Relaxed point defects in YGaO3 (Pnma)

Each is one defect in a periodic cell, named by the atoms that it adds and removes. Nearby atoms may have rearranged, and its site needn't be the most stable one. Unless it was free, the lattice is the bulk crystal's, which may come from another functional.

One interstitial Au atom (AuGa16O48Y16, charge +3), loosely relaxed in r2SCAN:
81
Lattice="0 0 10.5118 -5.5355 -7.5459 5.2559 5.5355 -7.5459 5.2559" pbc="T T T"
Y -0.216 -1.738 2.523
O 1.184 -3.07 3.687
O -2.18 -3.578 4.368
O -0.324 -5.746 4.495
Ga 0.924 -4.5 4.748
Ga -5.455 -7.504 5.245
Y -2.463 -5.64 5.336
Au -0.846 -2.673 5.434
Y 3.303 -5.831 5.491
O 1.631 -7.178 6.247
O -3.899 -7.135 6.311
O 1.741 -4.373 6.331
O 0.525 -1.601 6.292
O -1.094 -7.08 6.797
O -1.083 -4.146 6.821
O 4.481 -7.211 6.95
O -2.62 -9.399 7.267
O 3.019 -9.426 7.347
Ga 2.664 -7.622 7.821
Ga -2.758 -7.517 7.847
Y 0.342 -5.653 7.829
Ga -2.772 -11.27 7.893
Y -0.432 -9.447 7.915
Ga 2.787 -3.827 7.913
Y -0.396 -1.874 8.273
O -2.899 -5.614 8.371
O 2.593 -5.81 8.477
O 0.946 -10.916 8.865
O 1.092 -8.009 8.92
O 1.096 -3.482 8.904
O -4.392 -7.86 8.964
O -1.645 -7.923 9.381
O -1.724 -10.889 9.505
O -1.709 -3.396 9.522
O 4.18 -8.473 9.689
O -0.161 -13.213 9.978
O -0.193 -5.669 10.024
Ga -0.094 -11.333 10.506
Y 2.083 -9.438 10.468
Y -2.993 -9.3 10.488
Ga -0.09 -7.554 10.452
Ga 0.003 -3.802 10.536
Ga -5.438 -7.437 10.625
Y -2.439 -5.577 10.556
Y 3.099 -5.598 10.65
O 0.19 -1.885 10.869
O -0.01 -9.425 11.07
O 1.648 -7.169 11.522
O 1.58 -11.671 11.578
O -3.832 -6.985 11.565
O 1.629 -4.2 11.612
O -1.207 -7.197 12.017
O -1.117 -11.796 12.144
O 4.321 -6.983 12.17
O -1.088 -4.133 12.16
O 2.946 -9.42 12.63
O -2.576 -9.48 12.66
Y 0.26 -5.811 12.808
Y 0.4 -13.191 13.105
Ga 2.708 -11.275 13.148
Ga -2.801 -7.526 13.146
Ga 2.732 -7.554 13.173
Y -0.406 -9.479 13.271
O -2.98 -5.647 13.673
O 2.267 -5.502 13.99
O 1.068 -7.992 14.129
O 1.056 -10.952 14.193
O -4.428 -7.912 14.171
O -1.688 -7.983 14.706
O -1.707 -10.986 14.773
O 3.825 -7.893 14.806
O -0.254 -13.22 15.239
Y -3.097 -9.445 15.621
Y 2.333 -9.447 15.675
Ga -0.05 -7.576 15.724
Ga -0.037 -11.326 15.786
O 0.14 -9.439 16.286
O 1.649 -11.663 16.779
O -1.143 -11.701 17.399
Y 0.368 -13.142 18.326
Ga 2.719 -11.299 18.355

One interstitial Au atom (AuGa16O48Y16, charge +1), loosely relaxed in r2SCAN:
81
Lattice="0 0 10.5118 -5.5355 -7.5459 5.2559 5.5355 -7.5459 5.2559" pbc="T T T"
Ga 2.744 -3.757 2.625
Y -0.374 -1.931 2.743
O 1.113 -3.332 3.68
O -1.609 -3.381 4.224
O -0.007 -5.665 4.72
Ga 0.113 -7.563 5.269
Y 3.023 -5.629 5.35
Ga 0.058 -3.756 5.276
Y -2.093 -5.736 5.4
O 0.167 -1.885 5.817
O -3.734 -7.263 6.201
O 1.707 -7.142 6.318
O 1.7 -4.124 6.324
O 4.449 -7.136 6.799
O -0.999 -7.146 6.893
O -0.96 -4.217 6.915
O -2.573 -9.417 7.339
O 2.978 -9.441 7.34
Ga 2.74 -11.319 7.936
Y -0.368 -9.317 7.912
Ga 2.791 -7.573 7.88
Ga -2.799 -7.542 7.881
Y 0.468 -5.663 7.862
Ga -2.737 -3.826 7.926
Y -0.375 -1.99 7.97
O -3.056 -5.692 8.424
O 2.701 -5.653 8.432
O 1.068 -10.695 8.923
O -4.499 -7.922 8.912
O 1.101 -7.883 8.929
O 1.11 -3.412 8.949
O -0.634 -13.617 9.516
O -1.808 -10.82 9.502
O 3.881 -7.954 9.46
O -1.678 -7.927 9.499
O -1.689 -3.495 9.519
O -0.169 -5.656 9.989
Y 2.439 -9.439 10.433
Ga -0.34 -10.838 10.534
Y -3.203 -9.321 10.451
Ga 5.473 -7.596 10.541
Ga 0.014 -7.493 10.539
Ga 0.007 -3.799 10.547
Au 0.812 -12.812 10.57
Y -2.38 -5.661 10.61
Y 3.082 -5.658 10.648
O 0.188 -1.952 11.103
O 0.248 -9.285 11.214
O 2.08 -11.592 11.459
O -3.868 -7.158 11.53
O 1.676 -7.118 11.574
O 1.661 -4.188 11.571
O 4.392 -7.184 12.111
O -1.123 -7.086 12.125
O -1.107 -4.188 12.136
O -1.102 -11.636 12.153
O 2.972 -9.49 12.585
O -2.55 -9.396 12.6
Y 0.373 -5.66 13.032
Ga -2.763 -11.269 13.172
Ga 2.771 -7.599 13.169
Ga -2.773 -7.529 13.176
Y 0.201 -13.267 13.284
Y -0.379 -9.414 13.359
O -2.994 -5.653 13.748
O 2.532 -5.67 13.699
O 1.056 -10.99 14.166
O -4.437 -8.066 14.166
O 1.133 -7.998 14.194
O 3.817 -8.259 14.701
O -1.674 -10.891 14.782
O -1.613 -7.912 14.766
O -0.214 -13.211 15.408
Y 2.401 -9.573 15.704
Y -3.146 -9.384 15.693
Ga 5.375 -7.754 15.7
Ga -0.039 -11.296 15.811
O 0.203 -9.436 16.302
O 1.676 -11.719 16.808
O -1.115 -11.698 17.412
Y 0.363 -13.25 18.108

One interstitial Au atom (AuGa16O48Y16, charge -1), loosely relaxed in r2SCAN:
81
Lattice="0 0 10.5118 -5.5355 -7.5459 5.2559 5.5355 -7.5459 5.2559" pbc="T T T"
Ga -2.76 -3.78 2.66
Y -0.35 -1.867 2.69
O 1.148 -3.272 3.683
O -1.527 -3.336 4.16
O 0.031 -5.65 4.677
Y 3.039 -5.626 5.294
Ga 0.104 -3.725 5.255
Ga -0.018 -0.053 5.306
Y -2.025 -5.646 5.383
O 0.231 -1.873 5.837
O -3.34 -7.378 6.122
O 1.711 -7.133 6.301
O 1.714 -4.134 6.31
O 4.337 -7.183 6.854
O -0.903 -7.117 6.915
O -0.89 -4.191 6.909
O 2.975 -9.457 7.345
O -2.559 -9.435 7.373
Y 0.498 -5.654 7.842
Ga -2.779 -11.299 7.912
Ga 2.76 -7.592 7.886
Ga -2.771 -7.498 7.885
Ga -2.782 -3.813 7.872
Y -0.387 -9.372 7.979
Y -0.397 -1.968 7.96
O -3.085 -5.657 8.425
O 2.715 -5.654 8.509
O 1.089 -10.845 8.846
O -4.49 -7.893 8.888
O 1.119 -7.929 8.919
O 1.11 -3.388 8.929
O -1.725 -10.814 9.509
O -1.674 -7.892 9.477
O 3.914 -7.929 9.474
O -1.686 -3.463 9.472
O -0.154 -5.66 9.972
Ga -0.138 -11.216 10.433
Y 2.447 -9.454 10.43
Y -3.122 -9.338 10.447
Ga 0.022 -7.541 10.51
Ga 0.014 -3.765 10.514
Y -2.376 -5.655 10.558
Y 3.092 -5.657 10.733
Au 0.932 -13.221 10.942
O 0.193 -9.423 11.048
O 0.177 -1.871 11.033
O 2.237 -11.445 11.354
O -3.814 -7.159 11.505
O 1.651 -7.162 11.55
O 1.648 -4.147 11.554
O 4.396 -7.203 12.111
O -1.098 -7.142 12.078
O -1.098 -4.171 12.077
O -1.191 -11.633 12.184
O -2.566 -9.391 12.613
O 2.965 -9.428 12.606
Y 0.311 -5.66 12.993
Ga -2.782 -11.255 13.174
Y -0.362 -9.438 13.224
Ga 2.762 -7.57 13.173
Ga -2.761 -7.529 13.173
Y -0.107 -13.2 13.399
O 2.405 -5.657 13.62
O -2.907 -5.656 13.732
O -4.447 -8.028 14.104
O 1.032 -10.967 14.151
O 1.131 -8.035 14.195
O 3.778 -8.203 14.715
O -1.542 -7.961 14.692
O -1.65 -10.912 14.783
O -0.192 -13.198 15.533
Ga 5.308 -7.617 15.588
Y 2.394 -9.567 15.7
Y -3.121 -9.379 15.695
Ga -0.035 -11.259 15.836
Ga 0.105 -7.579 15.776
O 0.223 -9.434 16.367
O 1.72 -11.699 16.762
O -1.129 -11.678 17.408
Y 0.395 -13.218 18.136
O -0.835 -13.405 19.754

One interstitial Au atom (AuGa16O48Y16, atomic moments summing to 0.9 μB), loosely relaxed in r2SCAN:
81
Lattice="0 0 10.5118 -5.5355 -7.5459 5.2559 5.5355 -7.5459 5.2559" pbc="T T T"
Ga -2.772 -3.782 2.681
Ga 2.75 -3.754 2.663
Y -0.358 -1.884 2.729
O 1.135 -3.289 3.697
O -1.57 -3.349 4.204
O 0.002 -5.648 4.706
Ga 0.099 -7.568 5.274
Y 3.022 -5.6 5.337
Ga 0.08 -3.733 5.267
Y -2.071 -5.661 5.418
O 0.206 -1.873 5.832
O -3.482 -7.352 6.164
O 1.709 -7.128 6.312
O 1.699 -4.117 6.335
O 4.398 -7.168 6.826
O -0.947 -7.12 6.917
O -0.947 -4.196 6.909
O -2.57 -9.426 7.376
O 2.975 -9.448 7.358
Ga 2.775 -7.579 7.883
Ga -2.783 -7.511 7.896
Y 0.479 -5.651 7.857
Y -0.391 -9.351 7.972
Y -0.392 -1.998 7.958
O -3.108 -5.656 8.406
O 2.713 -5.652 8.474
O 1.073 -10.806 8.883
O -4.5 -7.89 8.909
O 1.11 -7.909 8.928
O 1.103 -3.41 8.946
O -1.739 -10.82 9.525
O -1.69 -7.886 9.493
O 3.899 -7.927 9.472
O -1.705 -3.486 9.492
O -0.168 -5.66 9.986
Y 2.432 -9.435 10.425
Ga -0.152 -11.097 10.476
Y -3.143 -9.334 10.462
Ga 0.009 -7.518 10.528
Ga 0.003 -3.784 10.537
Ga 5.496 -7.596 10.571
Y -2.388 -5.654 10.574
Y 3.082 -5.655 10.705
Au 0.859 -13.192 10.78
O 0.189 -9.368 11.096
O 0.17 -1.911 11.073
O 2.078 -11.467 11.401
O -3.841 -7.153 11.53
O 1.653 -7.143 11.567
O 1.647 -4.165 11.576
O 4.388 -7.18 12.121
O -1.116 -7.123 12.106
O -1.111 -4.185 12.111
O -1.129 -11.648 12.17
O -2.565 -9.398 12.623
O 2.966 -9.446 12.582
Y 0.332 -5.664 13.019
Ga 2.74 -11.341 13.144
Ga -2.765 -11.265 13.185
Ga 2.76 -7.58 13.177
Ga -2.774 -7.526 13.189
Y -0.374 -9.419 13.269
Y 0.045 -13.217 13.379
O 2.447 -5.662 13.672
O -2.952 -5.655 13.755
O -4.459 -8.059 14.141
O 1.028 -10.965 14.173
O 1.122 -8.02 14.201
O 3.776 -8.26 14.697
O -1.578 -7.94 14.732
O -1.665 -10.903 14.788
O -0.202 -13.194 15.506
Ga 5.284 -7.721 15.62
Y 2.381 -9.581 15.72
Y -3.137 -9.381 15.706
Ga -0.054 -11.26 15.84
O 0.206 -9.428 16.363
O 1.698 -11.703 16.791
O -1.131 -11.681 17.422
Y 0.385 -13.214 18.129
O -0.798 -13.483 19.85

One interstitial Au atom (AuGa16O48Y16, charge +2, atomic moments summing to 0.9 μB), loosely relaxed in r2SCAN:
81
Lattice="0 0 10.5118 -5.5355 -7.5459 5.2559 5.5355 -7.5459 5.2559" pbc="T T T"
Y -0.301 -1.745 2.574
O 1.204 -3.103 3.61
O -2.147 -3.586 4.34
O -0.305 -5.771 4.496
Ga 0.939 -4.508 4.722
Ga -5.448 -7.517 5.25
Y -2.446 -5.626 5.343
Au -0.737 -2.762 5.402
Y 3.298 -5.851 5.515
O 1.653 -7.203 6.289
O -3.88 -7.123 6.304
O 1.738 -4.368 6.314
O 0.539 -1.566 6.263
O -1.092 -7.099 6.804
O 4.503 -7.207 6.92
O -1.185 -4.251 6.954
O -2.588 -9.398 7.266
O 2.989 -9.434 7.367
Ga -2.77 -7.521 7.846
Y 0.351 -5.684 7.832
Ga -2.75 -11.287 7.866
Y -0.414 -9.433 7.931
Ga 2.737 -7.605 7.947
Ga 2.78 -3.809 7.903
Y -0.409 -1.875 8.231
O 2.584 -5.735 8.444
O -2.957 -5.643 8.425
O 0.959 -10.918 8.863
O 1.058 -7.972 8.927
O 1.084 -3.447 8.899
O -4.444 -7.9 8.961
O -1.666 -7.913 9.395
O -1.708 -10.874 9.489
O 3.893 -8.06 9.571
O -1.716 -3.377 9.554
O -0.169 -13.22 9.965
O -0.193 -5.666 10.032
Ga -0.075 -11.332 10.499
Y 2.16 -9.421 10.453
Y -3.018 -9.305 10.459
Ga -0.086 -7.565 10.462
Ga 0.005 -3.789 10.536
Y 3.119 -5.664 10.612
Y -2.44 -5.577 10.574
O 0.205 -1.888 10.942
O 0.039 -9.426 11.065
O 1.578 -11.691 11.58
O 1.643 -7.164 11.55
O -3.849 -6.976 11.554
O 1.657 -4.227 11.577
O -1.197 -7.198 12.027
O -1.114 -11.789 12.13
O 4.336 -7.005 12.187
O -1.083 -4.137 12.167
O -2.565 -9.478 12.626
O 2.954 -9.422 12.611
Y 0.278 -5.8 12.796
Y 0.391 -13.189 13.098
Ga -2.807 -7.538 13.137
Ga 2.705 -11.286 13.166
Ga 2.73 -7.56 13.184
Y -0.396 -9.474 13.258
O -2.987 -5.67 13.674
O 2.289 -5.52 13.988
O 1.08 -8.007 14.149
O 1.061 -10.935 14.192
O -4.428 -7.944 14.178
O -1.683 -8 14.701
O -1.698 -10.967 14.755
O 3.833 -7.912 14.805
O -0.225 -13.19 15.243
Y -3.098 -9.453 15.63
Y 2.34 -9.434 15.713
Ga -0.041 -7.586 15.735
Ga 0.04 -14.992 15.847
Ga -0.037 -11.321 15.783
O 0.139 -9.446 16.298
O 1.652 -11.661 16.784
O -1.138 -11.72 17.386
Y 0.37 -13.151 18.315
Ga 2.715 -11.316 18.362

One interstitial Au atom (AuGa16O48Y16, charge +4, atomic moments summing to 0.9 μB), loosely relaxed in r2SCAN:
81
Lattice="0 0 10.5118 -5.5355 -7.5459 5.2559 5.5355 -7.5459 5.2559" pbc="T T T"
Y -0.207 -1.737 2.513
O 1.177 -3.07 3.713
O -2.155 -3.615 4.36
O -0.327 -5.753 4.494
Ga 0.93 -4.519 4.752
Ga -5.455 -7.498 5.254
Y -2.463 -5.676 5.343
Au -0.89 -2.662 5.449
Y 3.309 -5.829 5.503
O 1.633 -7.183 6.24
O -3.902 -7.144 6.321
O 1.743 -4.365 6.331
O 0.491 -1.604 6.283
O -1.092 -7.094 6.799
O -1.086 -4.149 6.816
O 4.483 -7.213 6.953
O -2.625 -9.405 7.278
O 3.019 -9.429 7.356
Ga 2.662 -7.621 7.815
Y 0.343 -5.655 7.832
Ga -2.77 -11.276 7.894
Y -0.433 -9.438 7.91
Ga -2.759 -7.522 7.853
Ga 2.786 -3.825 7.913
Y -0.384 -1.874 8.305
O -2.894 -5.619 8.362
O 2.594 -5.809 8.465
O 0.974 -10.903 8.881
O 1.084 -7.997 8.918
O 1.1 -3.487 8.911
O -4.393 -7.86 8.97
O -1.653 -7.922 9.385
O -1.703 -10.877 9.491
O -1.71 -3.397 9.52
O 4.171 -8.475 9.685
O -0.153 -13.204 9.987
O -0.195 -5.667 10.03
Ga -0.087 -11.329 10.516
Y 2.065 -9.401 10.461
Y -2.997 -9.307 10.487
Ga -0.104 -7.548 10.453
Y -2.444 -5.585 10.547
Ga 0.004 -3.803 10.54
Ga -5.442 -7.427 10.602
Y 3.085 -5.591 10.636
O 0.189 -1.883 10.856
O -0.012 -9.419 11.075
O 1.649 -7.174 11.524
O 1.605 -11.65 11.563
O -3.845 -6.998 11.574
O 1.624 -4.197 11.621
O -1.216 -7.193 12.018
O -1.108 -11.786 12.145
O 4.323 -6.991 12.163
O -1.088 -4.123 12.164
O 2.974 -9.408 12.623
O -2.589 -9.48 12.659
Y 0.254 -5.81 12.805
Y 0.401 -13.187 13.103
Ga 2.724 -11.286 13.147
Ga -2.795 -7.533 13.145
Ga 2.729 -7.53 13.189
Y -0.415 -9.485 13.277
O -2.974 -5.636 13.663
O 2.271 -5.505 13.992
O 1.075 -8.004 14.126
O 1.069 -10.952 14.179
O -4.425 -7.891 14.171
O -1.692 -7.979 14.71
O -1.705 -10.985 14.771
O 3.83 -7.886 14.805
O -0.262 -13.216 15.23
Y -3.093 -9.449 15.63
Y 2.337 -9.444 15.679
Ga -0.046 -7.583 15.725
Ga -0.039 -11.331 15.783
O 0.14 -9.447 16.281
O 1.643 -11.674 16.77
O -1.146 -11.713 17.398
Y 0.369 -13.151 18.332
Ga 2.718 -11.296 18.324
